Relaxed structures: P-62m SrP(10-10) on Fm-3m CaS(100)

2 cells of SrP(10-10) on 6 of CaS(100), with [1-210] along [011]; the film is strained by +0.0% and −0.2% in the plane and +0.2% along its normal. The learned potential PET-MAD placed the film on the substrate, for up to three pairs of terminations. DFT then relaxed up to 6 Å on each side of the interface, with the rest of the substrate held and the rest of the film rigid, and the same atoms of each slab alone.

The interface (42 Ca, 48 P, 42 S and 48 Sr atoms), relaxed in r2SCAN+rVV10:
180
Lattice="8.0386 0 0 0 12.0579 0 0 0 60.48" pbc="T T F"
S 2.013 2.008 7.384
S 6.032 2.008 7.384
S 2.013 6.027 7.384
S 6.032 6.027 7.384
S 2.013 10.046 7.384
S 6.032 10.046 7.384
Ca 0.003 4.017 7.465
Ca 4.023 4.017 7.465
Ca 0.003 8.036 7.465
Ca 4.023 8.036 7.465
Ca 0.003 12.055 7.465
Ca 4.023 12.055 7.465
Ca 2.012 2.009 10.224
Ca 6.031 2.009 10.224
Ca 2.012 6.028 10.224
Ca 6.031 6.028 10.224
Ca 2.012 10.047 10.224
Ca 6.031 10.047 10.224
S 0 -0.001 10.259
S 4.02 -0.001 10.259
S 0 4.019 10.259
S 4.02 4.019 10.259
S 0 8.038 10.259
S 4.02 8.038 10.259
Ca 0 0 13.081
Ca 4.019 0 13.081
S 2.01 2.01 13.081
S 6.029 2.01 13.081
Ca 0 4.019 13.081
Ca 4.019 4.019 13.081
S 2.01 6.029 13.081
S 6.029 6.029 13.081
Ca 0 8.039 13.081
Ca 4.019 8.039 13.081
S 2.01 10.048 13.081
S 6.029 10.048 13.081
S 0 0 15.924
S 4.019 0 15.924
Ca 2.01 2.01 15.924
Ca 6.029 2.01 15.924
S 0 4.019 15.924
S 4.019 4.019 15.924
Ca 2.01 6.029 15.924
Ca 6.029 6.029 15.924
S 0 8.039 15.924
S 4.019 8.039 15.924
Ca 2.01 10.048 15.924
Ca 6.029 10.048 15.924
Ca 0 0 18.766
Ca 4.019 0 18.766
S 2.01 2.01 18.766
S 6.029 2.01 18.766
Ca 0 4.019 18.766
Ca 4.019 4.019 18.766
S 2.01 6.029 18.766
S 6.029 6.029 18.766
Ca 0 8.039 18.766
Ca 4.019 8.039 18.766
S 2.01 10.048 18.766
S 6.029 10.048 18.766
S 0.002 0.001 21.527
S 8.018 4.008 21.509
S 8.019 8.05 21.509
Ca 2.048 2.016 21.607
Ca 2.037 6.029 21.616
Ca 5.993 6.03 21.587
Ca 2.048 10.044 21.605
S 4.006 0.001 21.693
Ca 5.982 1.99 21.652
S 4.029 4.017 21.677
S 4.029 8.042 21.675
Ca 5.982 10.069 21.653
Ca 0.026 0 24.179
Ca 8.011 4.035 24.158
Ca 8.014 8.026 24.159
S 1.884 6.028 24.415
S 1.908 2.062 24.471
S 6.107 6.031 24.477
S 1.911 9.999 24.466
S 6.15 1.973 24.618
S 6.149 10.085 24.615
Ca 4.033 4.054 24.674
Ca 4.03 8.006 24.666
Ca 3.909 0.005 24.887
Sr 1.551 2.939 27.348
Sr 1.551 9.167 27.348
Sr 6.485 0.032 27.528
P 3.791 4.911 27.494
Sr 6.484 6.052 27.513
P 3.788 7.188 27.492
P 3.828 1.15 27.639
P 3.822 10.965 27.631
P 7.835 4.163 29.631
P 7.832 7.95 29.629
P 7.824 1.909 29.669
Sr 4.947 3.057 29.734
Sr 4.946 9.056 29.728
P 7.823 10.205 29.668
Sr 2.23 6.052 29.764
Sr 2.198 0.023 29.851
Sr 6.59 0.034 31.841
Sr 6.604 6.064 31.831
P 3.786 1.192 32.065
P 3.831 4.898 32.07
P 3.786 7.221 32.065
P 3.831 10.927 32.07
Sr 1.233 3.048 32.253
Sr 1.233 9.077 32.253
Sr 5.252 3.047 34.209
Sr 5.252 9.076 34.209
P 7.806 1.19 34.398
P 7.851 4.896 34.393
P 7.806 7.218 34.398
P 7.851 10.925 34.393
Sr 2.585 0.037 34.595
Sr 2.585 6.066 34.595
Sr 6.273 0.006 36.727
P 3.852 1.911 36.726
Sr 0.92 3.027 36.726
P 3.775 4.173 36.727
Sr 6.273 6.035 36.727
P 3.852 7.94 36.726
Sr 0.92 9.056 36.726
P 3.775 10.202 36.727
Sr 2.585 0.036 38.86
Sr 2.585 6.065 38.86
P 7.805 1.192 39.054
P 7.851 4.898 39.059
P 7.805 7.221 39.054
P 7.851 10.927 39.059
Sr 5.252 3.048 39.242
Sr 5.252 9.077 39.242
Sr 1.233 3.047 41.198
Sr 1.233 9.076 41.198
P 3.787 1.19 41.387
P 3.832 4.896 41.382
P 3.787 7.218 41.387
P 3.832 10.925 41.382
Sr 6.604 0.037 41.584
Sr 6.604 6.066 41.584
Sr 2.254 0.006 43.716
P 7.872 1.911 43.716
Sr 4.94 3.027 43.715
P 7.794 4.173 43.716
Sr 2.254 6.035 43.716
P 7.872 7.94 43.716
Sr 4.94 9.056 43.715
P 7.794 10.202 43.716
Sr 6.604 0.036 45.849
Sr 6.604 6.065 45.849
P 3.786 1.192 46.044
P 3.831 4.898 46.048
P 3.786 7.221 46.044
P 3.831 10.927 46.048
Sr 1.233 3.048 46.231
Sr 1.233 9.077 46.231
Sr 5.252 3.047 48.187
Sr 5.252 9.076 48.187
P 7.806 1.19 48.376
P 7.851 4.896 48.371
P 7.806 7.218 48.376
P 7.851 10.925 48.371
Sr 2.585 0.037 48.573
Sr 2.585 6.066 48.573
Sr 6.243 0.024 50.64
Sr 6.243 6.053 50.64
Sr 0.905 3.043 50.717
Sr 0.905 9.072 50.717
P 3.806 1.91 50.794
P 3.808 4.178 50.796
P 3.806 7.939 50.794
P 3.808 10.207 50.796
Sr 2.432 0.028 52.827
Sr 2.432 6.057 52.827
P 7.803 1.141 52.922
P 7.803 4.936 52.919
P 7.803 7.17 52.922
P 7.803 10.965 52.919
Sr 5.61 3.039 53.106
Sr 5.61 9.068 53.106

The strained slab of P-62m SrP(10-10) alone (48 P and 48 Sr atoms), relaxed in r2SCAN+rVV10:
96
Lattice="8.0386 0 0 0 12.0579 0 0 0 40.32" pbc="T T F"
Sr 1.555 3.041 7.289
Sr 1.555 9.07 7.289
P 3.736 1.153 7.437
P 3.738 4.925 7.439
P 3.736 7.183 7.437
P 3.738 10.954 7.439
Sr 6.378 0.028 7.608
Sr 6.378 6.057 7.608
P 7.788 1.918 9.585
Sr 4.87 3.043 9.647
P 7.79 4.169 9.585
P 7.788 7.947 9.585
Sr 4.87 9.072 9.647
P 7.79 10.198 9.585
Sr 2.199 0.025 9.728
Sr 2.199 6.054 9.728
Sr 6.561 0.035 11.791
Sr 6.561 6.064 11.791
P 3.752 1.192 12.006
P 3.797 4.899 12.011
P 3.752 7.221 12.006
P 3.797 10.928 12.011
Sr 1.199 3.049 12.194
Sr 1.199 9.078 12.194
Sr 5.218 3.048 14.15
Sr 5.218 9.077 14.15
P 7.772 1.19 14.339
P 7.817 4.897 14.334
P 7.772 7.219 14.339
P 7.817 10.926 14.334
Sr 2.551 0.038 14.536
Sr 2.551 6.067 14.536
Sr 6.239 0.007 16.668
P 3.818 1.912 16.667
Sr 0.886 3.028 16.667
P 3.741 4.174 16.668
Sr 6.239 6.036 16.668
P 3.818 7.941 16.667
Sr 0.886 9.057 16.667
P 3.741 10.203 16.668
Sr 2.551 0.037 18.801
Sr 2.551 6.066 18.801
P 7.771 1.192 18.995
P 7.817 4.899 19
P 7.771 7.221 18.995
P 7.817 10.928 19
Sr 5.218 3.049 19.183
Sr 5.218 9.078 19.183
Sr 1.199 3.048 21.139
Sr 1.199 9.077 21.139
P 3.753 1.19 21.328
P 3.798 4.897 21.323
P 3.753 7.219 21.328
P 3.798 10.926 21.323
Sr 6.57 0.038 21.525
Sr 6.57 6.067 21.525
Sr 2.22 0.007 23.657
P 7.837 1.912 23.657
Sr 4.906 3.028 23.656
P 7.76 4.174 23.657
Sr 2.22 6.036 23.657
P 7.837 7.941 23.657
Sr 4.906 9.057 23.656
P 7.76 10.203 23.657
Sr 6.57 0.037 25.79
Sr 6.57 6.066 25.79
P 3.752 1.192 25.985
P 3.797 4.899 25.989
P 3.752 7.221 25.985
P 3.797 10.928 25.989
Sr 1.199 3.049 26.172
Sr 1.199 9.078 26.172
Sr 5.218 3.048 28.128
Sr 5.218 9.077 28.128
P 7.772 1.19 28.317
P 7.817 4.897 28.312
P 7.772 7.219 28.317
P 7.817 10.926 28.312
Sr 2.551 0.038 28.514
Sr 2.551 6.067 28.514
Sr 6.209 0.025 30.581
Sr 6.209 6.054 30.581
P 3.772 1.911 30.735
Sr 0.871 3.044 30.658
P 3.774 4.179 30.737
P 3.772 7.94 30.735
Sr 0.871 9.073 30.658
P 3.774 10.208 30.737
Sr 2.398 0.029 32.768
Sr 2.398 6.058 32.768
P 7.769 1.142 32.863
P 7.769 4.937 32.86
P 7.769 7.171 32.863
P 7.769 10.966 32.86
Sr 5.576 3.04 33.047
Sr 5.576 9.069 33.047
